Relaxed structures: amorphous SiO2/HfO2 with an oxide layer of 75% Pa and 25% Zr

Each slab has the added oxide between SiO2 below and HfO2 above. Learned potentials melted, quenched and relaxed it. DFT then relaxed only its middle, for up to 12 steps.

A slab (Hf24O115Pa6Si24Zr2), relaxed in r2SCAN:
171
Lattice="10.5 0 0 0 10.5 0 0 0 30" pbc="T T F"
O 2.996 5.014 5.2
O 5.246 6.572 5.54
O 5.366 3.873 5.601
Si 4.455 5.193 5.903
O 7.318 8.254 6.135
O 0.257 4.085 6.164
O 7.016 1.911 6.339
Si 1.819 4.564 6.267
O 10.146 8.079 6.489
Si 5.887 7.631 6.625
O 3.101 0.407 6.721
O 2.465 3.141 6.788
Si 5.922 2.995 6.861
O 1.563 6.036 6.931
O 4.772 8.794 6.878
Si 8.675 8.676 6.973
O 8.685 10.321 7.022
O 2.119 8.527 7.307
Si 8.118 1.306 7.373
Si 0.922 7.451 7.37
Si 3.167 1.871 7.469
O 9.255 2.443 7.484
Si 3.418 9.474 7.454
O 4.739 2.2 7.617
Si 10.026 3.853 7.618
O 4.248 5.209 7.561
O 6.521 4.073 7.952
O 9.201 5.213 8.018
O 6.17 6.789 7.998
O 8.483 7.932 8.398
Si 5.619 5.339 8.471
O 7.323 1.287 8.788
O 0.644 3.569 8.771
O 2.486 1.594 8.924
Si 9.276 6.598 8.917
O 0.328 7.123 8.863
O 3.622 9.763 9.056
Si 1.431 2.566 9.737
O 5.674 5.427 10.05
Si 7.611 0.37 10.153
O 6.219 10.038 10.199
O 8.382 6.239 10.257
Si 4.59 10.002 10.369
O 0.221 1.812 10.524
O 8.875 9.829 10.531
O 2.27 3.53 10.679
Si 6.973 5.776 10.984
O 4.228 0.836 11.209
O 8.005 1.572 11.185
O 4.41 8.679 11.337
Si 9.556 1.788 11.653
O 7.241 4.341 11.666
O 0.857 8.95 11.704
O 3.044 5.758 11.882
Si 9.861 9.53 11.887
O 6.393 6.909 11.985
Si 2.765 4.177 12.07
O 4.083 3.276 12.439
O 0.553 6.441 12.527
Si 5.413 8.075 12.534
O 9.983 0.536 12.587
Si 4.043 1.65 12.615
O 9.47 3.124 12.559
Pa 2.259 7.532 12.814
Si 8.067 3.898 12.967
O 9.048 8.672 13.01
O 2.588 1.231 13.19
O 1.619 3.859 13.207
O 6.358 9.136 13.279
O 8.49 5.286 13.645
O 4.243 7.669 13.581
O 5.203 1.309 13.687
O 7.229 2.972 13.952
Pa 10.352 5.906 14.389
O 2.315 6.019 14.544
Pa 1.3 2.216 14.595
Si 6.352 1.838 14.696
O 0.734 7.92 14.818
Pa 7.876 9.07 14.762
O 7.32 0.569 15.043
O 10.341 0.981 15.33
O 10.256 3.934 15.367
O 8.856 7.06 15.56
O 2.575 1.301 15.967
O 2.575 3.889 16.037
O 5.814 2.439 16.093
Si 2.571 5.52 16.068
O 6.398 8.033 16.097
O 9.139 9.431 16.598
O 1.049 5.884 16.759
O 3.869 6.101 16.821
O 2.616 8.404 16.859
Pa 0.656 8.118 17.116
Hf 9.81 0.709 17.24
O 7.8 4.709 17.186
Hf 7.683 6.682 17.159
Hf 9.691 3.843 17.293
O 8.482 2.253 17.359
Zr 4.559 7.996 17.396
Zr 2.784 2.482 17.528
O 0.607 2.419 17.551
Hf 6.548 2.757 17.922
O 4.618 9.93 18.122
O 0.758 10.083 18.142
O 9.221 7.217 18.293
O 6.27 7.173 18.45
O 4.582 2.741 18.462
O 2.506 3.95 19.109
O 6.611 1.061 19.154
O 2.554 1.268 19.212
O 9.731 4.175 19.338
O 1.041 7.575 19.332
O 9.477 0.764 19.411
O 4.096 7.614 19.433
O 6.461 4.107 19.483
Pa 4.402 0.437 19.898
Hf 0.947 0.394 20.103
Hf 4.367 4.173 20.222
Hf 9.52 7.596 20.32
O 7.88 8.89 20.324
Hf 1.073 4.248 20.432
Hf 6.218 7.545 20.379
Hf 7.966 0.526 20.58
Hf 8.147 4.27 20.643
O 7.864 6.303 20.626
Hf 2.577 7.576 20.634
O 2.592 9.684 20.627
O 2.625 5.562 20.895
O 0.66 2.336 20.98
O 4.814 2.398 21.009
O 5.295 5.828 21.036
O 10.472 9.314 21.022
O 5.471 9.407 21.004
O 7.838 2.409 21.134
O 10.455 5.867 21.059
O 3.91 0.628 22.615
O 9.161 0.628 22.604
O 3.911 4.106 22.613
O 9.162 4.105 22.605
O 3.924 7.616 22.61
O 9.175 7.616 22.6
O 1.191 0.618 22.811
O 6.439 0.618 22.81
O 1.192 4.111 22.811
O 6.44 4.111 22.809
O 1.202 7.615 22.801
O 6.45 7.615 22.798
Hf 0.075 2.364 23.094
Hf 5.323 2.365 23.101
Hf 0.087 5.863 23.087
Hf 5.335 5.864 23.092
Hf 0.087 9.365 23.086
Hf 5.335 9.366 23.094
Hf 2.665 0.616 24.201
Hf 7.918 0.617 24.193
Hf 2.666 4.111 24.201
Hf 7.918 4.111 24.194
Hf 2.673 7.613 24.194
Hf 7.924 7.614 24.186
O 1.517 2.364 24.624
O 3.961 2.367 24.582
O 6.77 2.366 24.622
O 9.212 2.366 24.573
O 1.528 5.867 24.618
O 3.969 5.864 24.564
O 6.779 5.869 24.614
O 9.219 5.863 24.556
O 1.527 9.361 24.617
O 3.969 9.367 24.566
O 6.781 9.362 24.616
O 9.22 9.368 24.555

A slab (Hf24O115Pa6Si24Zr2), relaxed in r2SCAN:
171
Lattice="10.5 0 0 0 10.5 0 0 0 30" pbc="T T F"
O 10.183 8.895 5.369
O 0.717 1.18 5.592
O 9.416 6.224 5.64
O 10.373 3.712 5.718
O 7.665 4.291 5.989
O 4.187 0.811 6.087
O 5.076 3.48 6.132
Si 9.2 7.764 6.135
Si 0.645 10.102 6.064
O 7.568 8.087 6.188
O 2.205 9.547 6.22
O 2.51 2.918 6.268
Si 9.216 4.729 6.293
Si 0.905 2.618 6.394
O 4.89 8.663 6.542
Si 3.995 2.358 6.661
Si 6.223 4.49 6.737
O 5.842 6.102 6.699
Si 3.746 9.859 6.76
Si 6.169 7.696 6.997
O 10.27 10.38 7.397
O 9.73 7.758 7.669
O 9.373 4.705 7.924
O 0.59 2.769 8.014
O 4.166 2.169 8.281
O 6.368 3.982 8.265
Si 9.988 9.17 8.411
O 3.679 10.112 8.38
O 6.127 0.39 8.562
O 6.428 7.874 8.621
Si 10.389 3.931 8.936
Si 4.596 0.791 9.043
O 0.977 9.071 9.031
O 8.571 9.499 9.088
Si 7.219 10.238 9.63
O 9.531 2.905 9.849
Si 6.099 4.378 9.825
O 0.839 4.714 9.989
O 6.083 5.913 10.058
Si 6.242 7.582 10.263
O 4.697 3.733 10.414
O 4.28 1.029 10.601
O 7.712 1.014 10.622
Si 1.001 9.346 10.636
O 6.378 9.296 10.589
O 7.22 3.619 10.738
Si 8.358 2.511 10.791
O 1.013 0.408 10.992
O 4.687 7.621 10.981
O 7.741 7.356 11.066
O 2.243 6.44 11.273
O 10.184 8.662 11.282
Si 4.318 2.514 11.366
O 2.404 8.968 11.445
Si 0.967 5.457 11.46
O 10.023 6.159 11.647
Si 3.304 7.572 11.736
Si 9.147 7.5 11.793
O 2.908 2.483 12.111
O 8.946 2.391 12.329
Zr 2.308 0.639 12.482
O 5.419 2.207 12.494
O 1.163 4.674 12.876
O 6.661 9.354 13.241
Pa 6.858 1.016 13.334
O 3.498 7.528 13.354
O 8.835 7.852 13.375
O 0.768 1.256 13.515
Si 9.821 1.915 13.603
Si 7.337 8.106 13.982
O 3.276 10.069 13.999
O 8.832 0.821 14.321
O 6.588 6.698 14.307
O 7.029 2.903 14.46
Si 3.431 8.569 14.615
O 9.993 3.014 14.789
O 5.949 0.552 15.096
Pa 1.028 4.638 15.07
O 2.653 3.201 15.254
O 10.24 6.197 15.286
O 2.176 8.108 15.587
O 7.555 8.564 15.588
O 10.482 9.751 15.603
O 4.631 8.152 15.725
Si 6.898 3.187 16.035
Hf 6.448 6.631 16.284
Pa 9.824 8.097 16.399
O 7.232 4.705 16.544
Pa 10.039 1.3 16.584
O 5.401 2.784 16.599
Pa 3.408 2.044 16.801
O 7.942 2.09 16.759
O 1.83 5.753 16.825
O 1.581 0.825 16.895
Pa 6.672 10.434 16.94
O 0.624 3.488 17.086
O 4.72 5.887 17.067
Zr 3.206 7.252 17.125
O 4.485 0.183 17.17
O 8.269 6.877 17.3
O 8.716 10.175 17.264
O 0.16 8.716 18.364
O 6.106 8.923 18.441
O 3.278 3.56 18.476
Hf 1.14 4.766 18.621
O 10.216 6.2 18.746
O 3.032 8.798 18.67
O 10.319 1.092 18.774
Hf 8.236 5.317 18.792
O 6.219 1.006 18.879
O 6.402 6.376 18.872
O 3.004 0.989 19.019
O 2.978 6.138 19
Hf 1.324 10.223 19.134
O 9.539 3.804 19.203
O 6.751 3.908 19.25
Hf 4.843 5.014 19.188
Hf 4.641 10.184 19.282
O 1.336 3.559 20.275
Hf 10.095 7.633 20.29
Hf 6.616 7.775 20.332
O 8.366 8.682 20.32
Hf 6.426 2.293 20.381
Hf 10.087 2.304 20.379
Hf 3.018 2.464 20.424
Hf 2.951 7.543 20.473
O 4.691 3.553 20.626
O 1.279 8.884 20.637
O 8.296 6.173 20.693
O 4.771 8.766 20.683
O 8.264 1.54 20.841
O 4.728 6.24 20.841
O 1.261 1.037 20.865
O 4.73 1.027 20.899
O 1.26 6.347 20.896
O 3.014 2.234 22.512
O 6.513 2.232 22.513
O 10.02 2.236 22.514
O 3.013 7.484 22.511
O 6.517 7.48 22.509
O 10.024 7.486 22.512
O 3.011 4.956 22.709
O 6.513 4.954 22.706
O 10.014 4.957 22.706
O 3.015 10.207 22.712
O 6.514 10.204 22.706
O 10.016 10.207 22.711
Hf 1.265 0.822 22.999
Hf 4.764 0.82 22.997
Hf 8.264 0.819 22.998
Hf 1.263 6.073 22.995
Hf 4.761 6.069 22.991
Hf 8.263 6.069 22.993
Hf 3.01 3.484 24.098
Hf 6.511 3.482 24.098
Hf 10.014 3.486 24.098
Hf 3.015 8.732 24.098
Hf 6.514 8.73 24.096
Hf 10.017 8.735 24.1
O 1.264 2.192 24.471
O 4.762 2.187 24.471
O 8.26 2.187 24.469
O 1.26 4.634 24.524
O 4.762 4.628 24.519
O 8.262 4.63 24.52
O 1.264 7.44 24.471
O 4.765 7.435 24.465
O 8.265 7.437 24.465
O 1.266 9.882 24.528
O 4.766 9.877 24.523
O 8.262 9.879 24.523

A slab (Hf24O115Pa6Si24Zr2), relaxed in r2SCAN:
171
Lattice="10.5 0 0 0 10.5 0 0 0 29" pbc="T T F"
O 1.71 0.561 5.054
O 2.025 3.406 5.181
O 2.77 6.049 5.444
O 9.518 6.581 5.434
O 8.828 3.955 5.492
O 10.242 9.147 5.528
O 4.935 7.755 5.557
O 2.35 8.626 5.562
Si 1.447 2 5.775
O 10.325 1.927 5.897
Si 1.227 9.735 5.897
O 7.623 1.511 6.002
Si 3.375 7.465 6.012
O 7.717 8.217 6.108
Si 2.111 4.739 6.157
Si 9.323 7.994 6.216
Si 8.882 2.516 6.269
Si 9.522 5.212 6.276
Si 6.15 8.318 6.528
O 5.924 9.937 6.621
O 0.576 4.932 6.656
Si 6.875 0.625 7.168
O 2.175 1.933 7.232
O 3.033 4.495 7.453
O 1.116 10.161 7.487
O 8.635 5.38 7.644
O 3.365 7.484 7.637
O 9.944 7.774 7.722
O 8.842 2.826 7.867
O 5.944 7.46 7.908
O 8.086 10.448 8.014
O 5.98 1.523 8.161
Si 1.67 0.915 8.384
Si 8.258 4.146 8.619
Si 4.543 7.228 8.727
O 6.67 3.954 8.842
Si 3.39 4.466 9.004
Si 10.321 8.165 9.244
O 2.762 0.059 9.302
Si 5.773 2.663 9.29
O 4.25 3.132 9.259
O 1.436 8.255 9.335
O 4.303 5.766 9.359
O 1.009 1.877 9.476
Si 8.41 0.082 9.661
O 4.214 8.406 9.804
O 9.651 9.56 9.761
O 2.045 4.287 9.885
Si 2.696 9.061 9.915
O 8.973 4.163 10.052
O 9.812 7.015 10.241
O 8.898 1.52 10.285
Si 1.62 2.882 10.613
O 7.076 10.244 10.568
O 6.087 2.124 10.792
Si 9.256 2.918 11.043
O 2.579 8.826 11.524
Si 6.249 0.713 11.648
O 2.844 2.521 11.586
O 0.303 3.088 11.551
Si 9.893 7.047 11.864
O 4.721 0.202 12.048
O 5.078 6.664 11.979
O 1.379 0.431 12.131
O 0.248 8.336 12.297
O 8.394 3.161 12.372
O 0.046 5.671 12.405
O 8.358 7.132 12.42
Zr 4.45 8.553 12.661
Si 1.401 9.446 12.733
O 7.004 0.856 13.059
Zr 3.066 1.273 13.096
O 3.006 4.953 13.064
O 6.355 8.793 13.294
Pa 5.024 5.318 13.483
Si 7.578 7.748 13.693
O 2.929 9.625 13.682
Pa 1.112 4.517 13.816
Si 8.314 3.081 13.977
O 1.4 2.14 14.204
O 0.485 9.771 14.237
O 4.241 2.564 14.262
O 4.317 7.278 14.272
O 6.855 3.603 14.472
O 1.307 6.811 14.478
O 8.478 8.775 14.511
O 8.833 1.669 14.617
O 9.442 4.132 14.649
O 6.944 6.512 14.581
Hf 7.415 10.467 14.855
Hf 0.242 0.923 15.362
O 4.877 5.096 15.537
O 1.991 4.477 15.67
Hf 5.299 2.984 15.919
Pa 0.951 8.134 15.855
O 5.995 1.108 16.052
O 9.515 6.668 16.128
O 6.186 9.184 16.169
O 9.059 10.434 16.273
Pa 5.035 7.375 16.382
O 3.092 8.145 16.43
O 1.514 10.227 16.43
Pa 8.319 5.2 16.455
O 7.052 3.809 17.088
O 3.919 3.147 17.451
O 7 6.626 17.547
Pa 2.227 4.763 17.732
O 1.09 6.786 17.677
O 0.278 4.077 17.805
O 0.297 1.373 17.864
O 3.959 6.139 17.929
Hf 5.834 10.461 17.927
O 3.87 0.572 18.107
O 7.418 1.305 18.096
Hf 9.079 0.108 18.271
Hf 1.967 10.406 18.418
O 5.121 8.543 18.479
O 0.062 9.195 18.509
O 7.563 9.326 18.805
Hf 3.978 2.321 19.431
Hf 7.282 7.449 19.372
Hf 0.184 2.73 19.454
O 2.186 3.523 19.483
Hf 0.55 7.508 19.473
O 2.361 8.755 19.463
Hf 7.256 2.659 19.576
O 5.515 3.546 19.627
O 8.936 3.708 19.587
Hf 3.867 7.359 19.555
O 9.141 6.76 19.767
O 5.633 0.981 19.924
O 2.026 1.111 19.981
O 9.24 1.143 20.011
O 2.125 6.228 19.984
O 5.657 6.496 20.079
O 0.367 2.293 21.628
O 3.873 2.289 21.634
O 7.373 2.296 21.639
O 0.372 7.539 21.624
O 3.882 7.538 21.629
O 7.388 7.544 21.633
O 0.377 5.011 21.826
O 3.878 5.01 21.83
O 7.377 5.017 21.836
O 0.375 10.265 21.818
O 3.88 10.262 21.821
O 7.378 10.266 21.828
Hf 2.126 0.878 22.107
Hf 5.628 0.881 22.12
Hf 9.126 0.885 22.113
Hf 2.127 6.124 22.111
Hf 5.628 6.129 22.118
Hf 9.13 6.132 22.115
Hf 0.374 3.541 23.218
Hf 3.874 3.539 23.221
Hf 7.375 3.546 23.226
Hf 0.378 8.793 23.208
Hf 3.88 8.792 23.212
Hf 7.383 8.794 23.218
O 2.119 2.244 23.582
O 5.621 2.247 23.595
O 9.127 2.251 23.591
O 2.125 4.687 23.645
O 5.622 4.69 23.65
O 9.127 4.695 23.646
O 2.128 7.496 23.577
O 5.633 7.497 23.588
O 9.138 7.5 23.59
O 2.129 9.938 23.632
O 5.628 9.938 23.642
O 9.131 9.944 23.64

A slab (Hf24O115Pa6Si24Zr2), relaxed in r2SCAN:
171
Lattice="10.5 0 0 0 10.5 0 0 0 30" pbc="T T F"
O 8.546 9.016 5.361
O 9.991 1.163 5.558
O 8.214 6.169 5.591
O 1.482 3.083 5.987
O 9.409 3.753 6.004
Si 7.879 7.685 6.125
Si 9.007 10.452 6.113
O 6.736 4.058 6.187
O 7.59 0.715 6.329
Si 10.462 2.546 6.347
O 2.165 5.665 6.27
O 6.249 7.796 6.28
Si 8.198 4.75 6.434
O 4.088 3.887 6.607
O 3.49 7.952 6.573
Si 2.477 4.132 6.755
O 5.176 10.099 6.796
Si 4.969 8.501 7.018
Si 5.566 3.624 7.235
Si 2.273 7.023 7.168
O 0.841 7.789 7.217
Si 6.334 0.602 7.348
O 9.816 9.944 7.438
O 5.664 2.043 7.548
O 8.616 7.689 7.562
O 10.492 2.224 7.93
Si 10.016 8.405 7.939
O 8.33 4.993 8.051
O 2.137 4.033 8.339
O 5.89 4.426 8.634
O 4.992 8.235 8.607
O 6.987 0.029 8.713
O 2.608 6.528 8.693
Si 1.097 2.835 8.995
Si 7.31 4.896 9.315
O 1.962 1.535 9.399
O 10.294 8.318 9.512
O 4 10.459 9.548
O 7.777 3.533 10.027
Si 4.613 9.006 9.96
Si 3.277 1.221 10.275
O 4.088 2.634 10.289
O 0.302 3.304 10.336
O 7.434 6.157 10.296
Si 2.842 6.601 10.292
Si 7.022 10.462 10.358
O 3.591 8.004 10.728
O 3.753 5.32 10.773
O 5.945 9.319 10.818
O 6.547 1.383 11.01
O 1.345 6.745 10.961
Si 0.184 7.894 11.009
O 8.409 10.155 11.102
Si 7.181 2.819 11.338
Si 4.281 3.86 11.336
O 9.47 5.086 11.643
Si 10.002 3.579 11.73
Si 8.321 6.21 11.68
O 2.959 0.703 11.766
O 5.878 3.758 11.804
O 9.256 7.541 11.77
O 0.599 9.154 11.92
O 8.653 2.686 12.13
O 3.296 3.543 12.577
O 0.624 3.493 12.937
O 7.323 6.069 12.903
Zr 2.005 10.098 13.061
Pa 8.932 9.917 13.22
O 0.286 0.717 13.55
Si 2.077 4.122 13.465
O 2.134 5.705 13.596
O 2.856 8.468 13.861
O 7.272 8.797 14.02
O 7.963 0.928 14.341
O 2.482 0.515 14.815
O 7.316 3.47 14.802
O 9.867 8.988 14.766
O 2.166 3.414 14.942
O 4.534 4.948 14.886
Pa 6.717 5.503 14.872
Hf 0.888 1.877 15.159
Pa 2.902 6.935 15.21
O 5.44 7.362 15.229
Si 6.331 8.747 15.334
Si 8.013 2.133 15.442
O 5.249 9.937 15.398
O 8.562 6.277 15.646
O 9.597 2.403 15.723
O 0.934 7.004 15.778
O 4.507 1.937 16.425
Pa 3.651 0.021 16.597
Pa 9.611 7.793 16.564
Pa 4.142 3.898 16.678
O 7.226 8.688 16.72
O 7.253 1.756 16.822
O 6.199 5.08 16.895
O 2.779 5.42 16.946
O 2.882 8.6 16.89
O 1.672 1.535 16.985
O 0.137 9.281 17.574
O 5.26 10.266 18.361
O 0.341 6.834 18.527
O 5.529 3.492 18.628
O 8.19 7.02 18.613
O 2.975 3.486 18.69
O 0.43 3.575 18.746
O 5.621 7.004 18.713
Zr 6.911 1.793 18.77
O 8.084 3.551 18.767
Hf 1.635 8.582 18.833
Hf 6.748 8.721 18.836
O 7.954 10.447 18.827
O 2.619 10.494 18.798
Hf 1.612 1.902 18.943
Hf 6.765 5.26 18.916
O 2.829 6.947 18.979
Hf 1.611 5.25 19.067
O 0.027 1.455 20.042
Hf 9.447 3.506 20.207
Hf 9.468 6.97 20.214
O 0.096 8.808 20.23
Hf 4.178 10.437 20.22
O 5.362 1.624 20.29
Hf 4.291 3.427 20.299
Hf 4.306 7.022 20.294
Hf 9.28 10.393 20.305
O 5.383 5.205 20.454
O 0.129 5.281 20.518
O 5.39 8.805 20.455
O 8.101 5.278 20.644
O 2.818 1.789 20.677
O 8.104 1.772 20.683
O 2.835 5.102 20.713
O 8.047 8.638 20.676
O 2.836 8.763 20.689
O 3.978 3.47 22.358
O 9.228 3.472 22.365
O 3.98 6.969 22.356
O 9.231 6.968 22.363
O 3.979 10.466 22.356
O 9.231 10.469 22.365
O 1.45 3.473 22.553
O 6.703 3.475 22.556
O 1.453 6.972 22.555
O 6.704 6.975 22.557
O 1.452 10.474 22.555
O 6.704 10.476 22.555
Hf 2.566 1.724 22.84
Hf 7.818 1.724 22.847
Hf 2.567 5.223 22.841
Hf 7.818 5.224 22.849
Hf 2.568 8.723 22.841
Hf 7.819 8.724 22.848
Hf 5.231 3.473 23.942
Hf 10.483 3.473 23.947
Hf 5.231 6.973 23.942
Hf 10.483 6.972 23.947
Hf 5.231 10.472 23.941
Hf 10.483 10.473 23.948
O 3.936 1.721 24.311
O 9.188 1.724 24.32
O 3.938 5.224 24.312
O 9.188 5.225 24.323
O 3.938 8.721 24.314
O 9.19 8.72 24.322
O 1.129 1.724 24.369
O 6.377 1.724 24.369
O 1.131 5.222 24.367
O 6.378 5.223 24.37
O 1.13 8.724 24.367
O 6.378 8.726 24.369

A slab (Hf24O115Pa6Si24Zr2), relaxed in r2SCAN:
171
Lattice="10.5 0 0 0 10.5 0 0 0 30" pbc="T T F"
O 1.194 2.421 5.302
O 9.444 0.815 5.662
O 3.773 2.955 5.727
O 1.853 4.984 5.685
O 1.628 7.661 5.78
O 5.391 8.342 5.936
Si 2.246 3.444 6.02
O 3.962 6.274 6.006
O 7.312 9.922 5.961
O 5.031 0.62 6.076
Si 0.433 1.247 6.124
O 1.341 10.381 6.081
O 9.752 8.802 6.25
Si 2.404 6.354 6.375
O 6.418 5.698 6.507
Si 0.856 8.887 6.518
Si 5.823 9.786 6.55
Si 8.786 10.09 6.513
Si 4.861 2.137 6.634
O 6.269 3.005 6.646
Si 5.295 6.881 6.65
Si 6.443 4.4 7.499
O 0.125 1.775 7.627
O 2.088 3.343 7.619
O 2.34 6.485 8.004
O 1.108 8.76 8.116
O 8.699 10.322 8.129
O 4.353 1.982 8.186
O 5.719 9.681 8.178
O 5.27 7.155 8.252
O 5.158 4.375 8.495
O 7.704 4.504 8.53
Si 0.986 2.712 8.607
Si 1.553 7.498 9.018
Si 5.941 8.342 9.107
O 0.121 3.906 9.255
Si 4.623 3.042 9.357
O 7.558 8.342 9.439
O 0.322 6.67 9.539
Si 8.689 9.49 9.506
O 1.401 1.563 9.646
Si 7.733 4.754 10.189
Si 0.098 5.216 10.233
O 2.499 8.092 10.178
O 5.812 2.555 10.301
O 3.491 0.064 10.445
O 3.37 2.85 10.395
O 5.135 8.518 10.455
O 9.067 5.517 10.631
Si 2.586 1.411 10.713
O 6.392 5.605 10.67
O 9.574 9.764 10.725
Si 3.64 9.006 10.873
O 7.903 3.426 11.135
O 1.229 4.979 11.33
Si 6.51 2.866 11.734
O 3.783 5.573 11.787
Si 5.396 5.559 12
O 1.922 1.129 12.141
O 3.672 8.669 12.447
O 6.564 1.493 12.523
Si 2.365 5.068 12.515
O 5.814 4.083 12.612
O 5.716 6.882 12.909
O 2.642 3.628 13.157
Pa 0.103 10.168 13.195
O 10.453 8.206 13.4
Si 4.966 8.273 13.379
O 5.958 9.571 13.365
O 8.83 0.543 13.468
O 1.741 6.04 13.632
Si 5.959 0.648 13.765
O 4.496 1.288 14.092
Zr 2.412 1.905 14.097
O 0.393 1.715 14.325
O 8.764 5.899 14.259
O 2.16 10.199 14.454
Hf 0.167 6.603 14.736
O 8.189 3.351 14.784
O 4.427 8.055 14.877
O 6.719 0.983 15.171
O 10.005 10.055 15.421
Pa 8.99 1.509 15.5
Pa 7.574 5.102 15.662
O 5.26 4.532 15.77
O 3.019 2.454 15.913
O 1.259 7.903 15.969
O 0.35 5.079 16.094
Pa 3.058 9.156 16.09
O 9.222 7.334 16.329
Pa 4.991 2.187 16.387
O 4.444 0.148 16.831
O 10.03 2.714 16.982
O 6.939 3.152 17.169
O 6.514 6.449 17.153
Pa 10.13 8.887 17.224
O 1.645 10.223 17.302
Si 10.291 4.268 17.35
O 8.563 0.171 17.478
Zr 4.634 5.472 17.452
O 3.485 7.147 17.603
O 8.747 4.827 17.697
O 4.132 3.396 18.009
O 0.721 4.513 18.713
O 8.703 8.399 18.897
Hf 7.397 6.912 19.028
O 1.037 8.494 18.969
O 1.088 1.72 19.122
Hf 7.506 3.594 19.113
O 5.985 5.116 19.102
O 6.22 8.644 19.07
Hf 7.591 10.258 19.143
O 6.606 1.651 19.194
O 3.264 5.234 19.31
Hf 2.07 10.396 19.322
Hf 2.543 3.197 19.403
Hf 2.461 7.164 19.519
O 3.592 1.276 19.608
O 3.474 9.011 19.732
O 9.171 3.142 20.141
O 8.551 5.638 20.081
O 8.917 0.288 20.423
Hf 10.333 4.987 20.636
Hf 10.345 1.575 20.726
Hf 5.22 1.76 20.69
Hf 5.132 8.541 20.747
Hf 4.824 5.148 20.787
O 3.862 3.369 20.949
O 1.118 6.489 20.914
O 3.856 6.931 21.029
O 6.392 6.895 21.019
O 1.241 0.052 21.136
O 1.148 3.393 21.14
O 6.407 3.471 21.062
O 6.075 10.385 21.098
O 5.207 1.633 22.801
O 10.457 1.634 22.8
O 5.205 5.135 22.8
O 10.455 5.136 22.798
O 5.205 8.633 22.799
O 10.456 8.636 22.798
O 2.485 1.627 22.996
O 7.734 1.628 22.997
O 2.484 5.125 22.995
O 7.734 5.126 22.998
O 2.484 8.627 22.995
O 7.734 8.627 22.995
Hf 1.371 3.377 23.284
Hf 6.621 3.378 23.285
Hf 1.372 6.877 23.282
Hf 6.621 6.877 23.284
Hf 1.371 10.377 23.284
Hf 6.621 10.376 23.283
Hf 3.957 1.626 24.386
Hf 9.208 1.627 24.385
Hf 3.956 5.126 24.385
Hf 9.208 5.127 24.384
Hf 3.957 8.625 24.384
Hf 9.207 8.627 24.384
O 0.003 3.382 24.754
O 2.811 3.375 24.81
O 5.252 3.381 24.756
O 8.062 3.377 24.812
O 0.003 6.882 24.754
O 2.812 6.875 24.808
O 5.252 6.881 24.757
O 8.062 6.877 24.809
O 0.003 10.382 24.757
O 2.812 10.376 24.81
O 5.253 10.378 24.756
O 8.062 10.377 24.808
